Relaxed structures: Pnma SrSnO3(001) on Pbam Bi2Al4O9(100)

1 cell of SrSnO3(001) on 1 of Bi2Al4O9(100), with [100] along [001]; the film is strained by +0.3% and −0.7% in the plane and +0.3% along its normal. The learned potential PET-MAD placed the film on the substrate, for up to three pairs of terminations. DFT then relaxed up to 6 Å on each side of the interface, with the rest of the substrate held and the rest of the film rigid, and the same atoms of each slab alone.

The interface (20 Al, 10 Bi, 87 O, 14 Sn and 14 Sr atoms), relaxed in r2SCAN+rVV10:
145
Lattice="5.6766 0 0 0 8.1016 0 0 0 56" pbc="T T F"
Bi 0.001 1.064 7.614
O 0.001 7.503 8.827
O 1.371 1.789 8.937
O 4.304 1.779 8.942
O 2.837 7.452 9.028
Al 2.838 2.262 9.71
Al 1.436 7.83 9.992
Al 4.241 7.832 9.988
O 2.837 3.84 10.332
O 2.834 0.953 11.032
O 5.676 0.478 11.064
O 1.448 6.399 11.133
O 4.227 6.402 11.134
Al 2.839 5.299 11.257
Bi 0 2.693 11.383
Bi 5.676 6.749 12.658
Al 2.837 1.318 12.803
O 0 4.592 12.845
O 2.838 4.758 12.926
O 1.407 2.356 12.981
O 4.268 2.356 12.979
O 2.838 0 13.946
Al 1.477 4.051 13.946
Al 4.199 4.051 13.946
O 1.421 5.721 14.92
O 4.256 5.721 14.92
O 2.838 3.345 15.004
O 0 3.496 15.048
Al 2.838 6.788 15.091
Bi 0 1.337 15.231
Bi 0 5.388 16.509
Al 2.838 2.737 16.649
O 2.838 7.396 16.736
O 0 7.547 16.692
O 1.421 1.67 16.82
O 4.256 1.67 16.82
Al 1.477 0 17.794
Al 4.199 0 17.794
O 2.838 4.051 17.794
O 1.421 6.432 18.768
O 4.256 6.432 18.768
O 0 0.554 18.896
O 2.838 0.706 18.852
Al 2.838 5.364 18.939
Bi 0 2.713 19.079
Bi 0 6.764 20.357
Al 2.838 1.313 20.497
O 0 4.605 20.54
O 2.838 4.757 20.584
O 1.421 2.381 20.668
O 4.256 2.381 20.668
O 2.838 0 21.642
Al 1.477 4.051 21.642
Al 4.199 4.051 21.642
O 1.394 5.726 22.551
O 4.258 5.722 22.642
O 5.658 3.493 22.723
O 2.842 3.425 22.772
Al 2.815 6.776 22.773
Bi 5.634 1.335 22.854
Bi 0.034 5.365 24.167
O 4.194 1.545 24.379
O 1.383 1.75 24.393
Al 2.873 2.718 24.402
O 2.701 7.295 24.44
O 5.662 7.518 24.355
Al 1.423 0.243 25.356
Al 4.132 8.074 25.426
O 3.03 3.709 25.852
O 4.275 6.251 26.364
O 2.773 0.57 26.461
O 0 0.43 26.55
Al 3.156 5.01 26.996
O 1.635 5.519 27.681
Bi 5.588 6.884 27.867
Sr 3.072 2.036 28.182
O 3.984 4.54 28.598
O 3.769 7.952 29.091
O 5.063 2.212 29.774
Sr 2.372 6.168 30.162
Sn 5.136 4.165 30.259
Sn 5.097 0.289 30.476
O 5.337 6.205 30.582
O 1.248 0.366 31.237
O 1.212 3.964 31.226
O 4 4.077 31.904
O 4.075 0.366 32.133
O 2.332 6.241 32.69
Sn 2.261 0.185 33.029
Sn 2.269 4.196 32.986
Sr 5.254 2.277 33.134
Sr 4.951 6.228 33.15
O 2.17 2.198 33.446
O 0.654 4.454 34.275
O 0.661 8.011 34.294
O 3.476 4.491 34.675
O 3.476 7.972 34.676
O 5.016 2.181 35.539
Sn 5.082 0.156 35.922
Sr 2.387 2.181 35.949
Sn 5.083 4.206 35.922
Sr 2.101 6.231 35.894
O 5.149 6.231 36.304
O 1.012 0.441 37.168
O 1.013 3.92 37.168
O 3.85 0.441 37.543
O 3.851 3.92 37.542
O 2.31 6.232 38.406
Sn 2.244 0.156 38.789
Sr 5.225 2.181 38.761
Sn 2.244 4.206 38.788
Sr 4.94 6.232 38.816
O 2.178 2.181 39.171
O 0.637 4.491 40.034
O 0.637 7.972 40.034
O 3.476 4.491 40.409
O 3.476 7.972 40.41
O 5.016 2.181 41.273
Sr 2.101 6.231 41.628
Sn 5.082 0.156 41.655
Sr 2.387 2.181 41.682
Sn 5.083 4.206 41.656
O 5.149 6.231 42.038
O 1.012 0.441 42.901
O 1.013 3.92 42.901
O 3.85 0.441 43.276
O 3.851 3.92 43.276
O 2.352 6.231 44.149
Sn 2.244 0.155 44.537
Sr 5.21 2.18 44.489
Sn 2.244 4.205 44.537
Sr 4.897 6.232 44.479
O 2.136 2.18 44.929
O 0.514 4.455 45.576
O 0.514 8.006 45.578
O 3.409 4.428 46.254
O 3.41 8.034 46.253
O 4.798 2.181 47.204
Sn 5.181 0.105 47.303
Sn 5.181 4.256 47.302
Sr 2.24 2.182 47.463
Sr 2.208 6.233 47.685
O 4.77 6.231 47.808
O 1.113 0.23 48.397
O 1.112 4.13 48.395

The strained slab of Pnma SrSnO3(001) alone (42 O, 14 Sn and 14 Sr atoms), relaxed in r2SCAN+rVV10:
70
Lattice="5.6766 0 0 0 8.1016 0 0 0 33.6" pbc="T T F"
O 3.37 0.067 7.191
O 3.37 4.279 7.191
O 5.336 2.173 7.796
Sr 2.266 2.173 7.856
Sr 2.23 6.224 8.11
Sn 4.967 0.195 8.289
Sn 4.967 4.151 8.289
O 5.337 6.224 8.397
O 1.067 0.377 9.322
O 1.067 3.969 9.322
O 3.966 0.384 10.016
O 3.966 3.962 10.016
O 2.326 6.224 10.653
Sn 2.229 0.148 11.041
Sn 2.229 4.198 11.041
Sr 5.252 2.173 11.105
Sr 4.941 6.224 11.098
O 2.123 2.173 11.434
O 0.627 4.479 12.303
O 0.627 7.969 12.303
O 3.446 4.484 12.688
O 3.446 7.965 12.688
O 4.987 2.174 13.551
Sn 5.053 0.148 13.934
Sn 5.053 4.199 13.934
Sr 2.072 6.224 13.906
Sr 2.357 2.173 13.961
O 5.119 6.224 14.316
O 0.982 0.434 15.18
O 0.983 3.913 15.18
O 3.821 0.434 15.555
O 3.821 3.913 15.554
O 2.281 6.224 16.418
Sn 2.215 0.148 16.801
Sr 5.196 2.173 16.773
Sn 2.215 4.199 16.8
Sr 4.91 6.224 16.828
O 2.148 2.173 17.183
O 0.608 4.484 18.047
O 0.608 7.965 18.046
O 3.446 4.484 18.421
O 3.446 7.965 18.422
O 4.987 2.174 19.285
Sr 2.072 6.224 19.64
Sn 5.053 0.148 19.667
Sr 2.357 2.173 19.695
Sn 5.053 4.199 19.668
O 5.119 6.224 20.05
O 0.982 0.434 20.913
O 0.983 3.913 20.913
O 3.821 0.434 21.288
O 3.821 3.913 21.288
O 2.322 6.224 22.161
Sn 2.214 0.147 22.549
Sr 5.181 2.173 22.501
Sn 2.215 4.198 22.549
Sr 4.868 6.225 22.491
O 2.107 2.173 22.941
O 0.484 4.448 23.588
O 0.485 7.999 23.59
O 3.38 4.421 24.266
O 3.381 8.027 24.265
O 4.769 2.174 25.216
Sn 5.152 0.097 25.315
Sn 5.152 4.249 25.314
Sr 2.211 2.175 25.475
Sr 2.178 6.226 25.698
O 4.74 6.223 25.82
O 1.083 0.222 26.409
O 1.083 4.123 26.407

The interface (20 Al, 10 Bi, 87 O, 14 Sn and 14 Sr atoms), relaxed in r2SCAN+rVV10:
145
Lattice="5.6766 0 0 0 8.1016 0 0 0 56" pbc="T T F"
Bi 0.001 1.064 7.35
O 0.001 7.503 8.563
O 1.371 1.789 8.674
O 4.304 1.779 8.678
O 2.837 7.452 8.764
Al 2.838 2.262 9.447
Al 1.436 7.83 9.728
Al 4.241 7.832 9.725
O 2.837 3.84 10.068
O 5.676 0.478 10.801
O 2.834 0.953 10.768
O 1.448 6.399 10.87
O 4.227 6.402 10.87
Al 2.839 5.299 10.993
Bi 0 2.693 11.12
Bi 5.676 6.749 12.395
Al 2.837 1.318 12.539
O 0 4.592 12.582
O 1.407 2.356 12.718
O 4.268 2.356 12.715
O 2.838 4.758 12.662
O 2.838 0 13.683
Al 1.477 4.051 13.683
Al 4.199 4.051 13.683
O 2.838 3.345 14.74
O 1.421 5.721 14.657
O 4.256 5.721 14.657
O 0 3.496 14.784
Al 2.838 6.788 14.828
Bi 0 1.337 14.967
Bi 0 5.388 16.246
Al 2.838 2.737 16.386
O 0 7.547 16.429
O 2.838 7.396 16.473
O 1.421 1.67 16.557
O 4.256 1.67 16.557
Al 1.477 0 17.531
Al 4.199 0 17.531
O 2.838 4.051 17.531
O 1.421 6.432 18.504
O 4.256 6.432 18.504
O 0 0.554 18.632
O 2.838 0.706 18.588
Al 2.838 5.364 18.675
Bi 0 2.713 18.815
Bi 0 6.764 20.094
Al 2.838 1.313 20.234
O 0 4.605 20.277
O 2.838 4.757 20.321
O 1.421 2.381 20.405
O 4.256 2.381 20.405
O 2.838 0 21.378
Al 1.477 4.051 21.378
Al 4.199 4.051 21.378
O 4.289 5.737 22.288
O 2.832 3.348 22.392
O 1.433 5.752 22.401
O 0.012 3.507 22.487
Al 2.883 6.777 22.531
Bi 5.637 1.341 22.633
Al 2.736 2.767 24.032
Bi 5.665 5.419 23.951
O 1.416 1.589 24.162
O 4.182 1.751 24.173
O 5.601 7.635 24.167
O 3.045 7.086 24.335
O 2.571 4.161 25.029
Al 4.128 0.314 25.239
Al 1.263 0.167 25.379
Al 2.785 5.743 25.634
O 1.267 6.47 26.036
O 2.718 0.729 26.276
O 5.466 0.484 26.486
O 4.11 5.805 26.737
Bi 5.567 6.799 27.74
Sr 2.919 2.049 28.309
O 1.42 4.299 28.976
O 3.934 7.919 29.047
O 5.048 2.22 29.776
Sn 5.662 4.085 30.333
Sr 2.603 6.122 30.323
Sn 5.272 0.278 30.462
O 5.524 6.203 30.502
O 1.428 0.383 31.275
O 4.085 4.196 31.718
O 1.129 3.801 31.874
O 4.3 0.269 32.148
O 2.493 6.235 32.796
Sn 2.536 0.174 33.132
Sr 5.432 2.231 33.237
Sn 2.581 4.175 33.156
Sr 5.314 6.171 33.168
O 2.642 2.165 33.566
O 0.92 8.047 34.351
O 1.002 4.466 34.488
O 3.786 4.48 34.786
O 3.786 7.962 34.786
O 5.327 2.171 35.649
Sn 5.393 0.145 36.032
Sn 5.393 4.196 36.032
Sr 2.412 6.221 36.004
Sr 2.697 2.17 36.059
O 5.459 6.221 36.414
O 1.322 0.431 37.278
O 1.323 3.91 37.278
O 4.161 0.431 37.653
O 4.162 3.91 37.652
O 2.621 6.221 38.516
Sn 2.554 0.145 38.899
Sr 5.535 2.17 38.871
Sn 2.555 4.196 38.898
Sr 5.25 6.221 38.926
O 2.488 2.17 39.281
O 0.948 4.481 40.145
O 0.948 7.962 40.144
O 3.786 4.48 40.519
O 3.786 7.962 40.52
O 5.327 2.171 41.383
Sr 2.412 6.221 41.738
Sn 5.393 0.145 41.765
Sr 2.697 2.17 41.793
Sn 5.393 4.196 41.766
O 5.459 6.221 42.148
O 1.322 0.431 43.011
O 1.323 3.91 43.012
O 4.161 0.431 43.386
O 4.162 3.91 43.386
O 2.503 6.234 44.223
Sn 2.576 0.136 44.649
Sr 5.529 2.16 44.61
Sn 2.546 4.205 44.636
Sr 5.331 6.189 44.612
O 2.558 2.171 45.035
O 0.847 8.062 45.681
O 3.912 4.714 45.979
O 1.084 4.345 46.158
O 3.752 7.973 46.443
O 5.285 2.167 47.226
Sn 5.553 0.085 47.429
Sn 5.118 4.221 47.468
Sr 2.539 2.155 47.563
Sr 2.472 6.157 47.769
O 5.548 6.165 47.888
O 1.448 0.271 48.561
O 3.559 4.081 48.659

The strained slab of Pnma SrSnO3(001) alone (42 O, 14 Sn and 14 Sr atoms), relaxed in r2SCAN+rVV10:
70
Lattice="5.6766 0 0 0 8.1016 0 0 0 33.6" pbc="T T F"
O 3.653 0.052 7.135
O 1.549 4.31 7.067
O 5.259 2.229 7.842
Sr 2.627 2.243 7.949
Sr 2.57 6.254 8.132
Sn 5.653 4.184 8.223
Sn 5.232 0.21 8.251
O 5.487 6.238 8.446
O 1.354 0.418 9.253
O 3.977 4.074 9.498
O 1.117 3.76 9.78
O 4.258 0.32 9.997
O 2.539 6.236 10.674
Sn 2.538 0.166 11.036
Sr 5.43 2.189 11.078
Sn 2.556 4.209 11.063
Sr 5.281 6.229 11.069
O 2.628 2.179 11.439
O 0.927 8.031 12.258
O 0.994 4.522 12.384
O 3.786 4.493 12.677
O 3.786 7.974 12.678
O 5.327 2.183 13.541
Sn 5.393 0.158 13.923
Sn 5.393 4.208 13.924
Sr 2.412 6.233 13.896
Sr 2.697 2.183 13.951
O 5.459 6.233 14.306
O 1.322 0.443 15.169
O 1.323 3.922 15.17
O 4.161 0.443 15.544
O 4.162 3.922 15.544
O 2.621 6.234 16.408
Sn 2.554 0.158 16.791
Sr 5.535 2.183 16.763
Sn 2.555 4.208 16.79
Sr 5.25 6.234 16.818
O 2.488 2.183 17.173
O 0.948 4.493 18.036
O 0.948 7.974 18.036
O 3.786 4.493 18.411
O 3.786 7.974 18.412
O 5.327 2.183 19.275
Sr 2.412 6.233 19.63
Sn 5.393 0.158 19.657
Sr 2.697 2.183 19.684
Sn 5.393 4.208 19.657
O 5.459 6.233 20.04
O 1.322 0.443 20.903
O 1.323 3.922 20.903
O 4.161 0.443 21.278
O 4.162 3.922 21.278
O 2.503 6.247 22.115
Sn 2.576 0.149 22.541
Sr 5.529 2.172 22.502
Sn 2.546 4.217 22.527
Sr 5.331 6.202 22.503
O 2.558 2.183 22.927
O 0.847 8.074 23.572
O 3.912 4.726 23.87
O 1.084 4.357 24.05
O 3.752 7.985 24.335
O 5.285 2.179 25.118
Sn 5.553 0.098 25.321
Sn 5.118 4.233 25.36
Sr 2.539 2.167 25.454
Sr 2.472 6.169 25.66
O 5.548 6.177 25.78
O 1.448 0.283 26.453
O 3.559 4.093 26.55
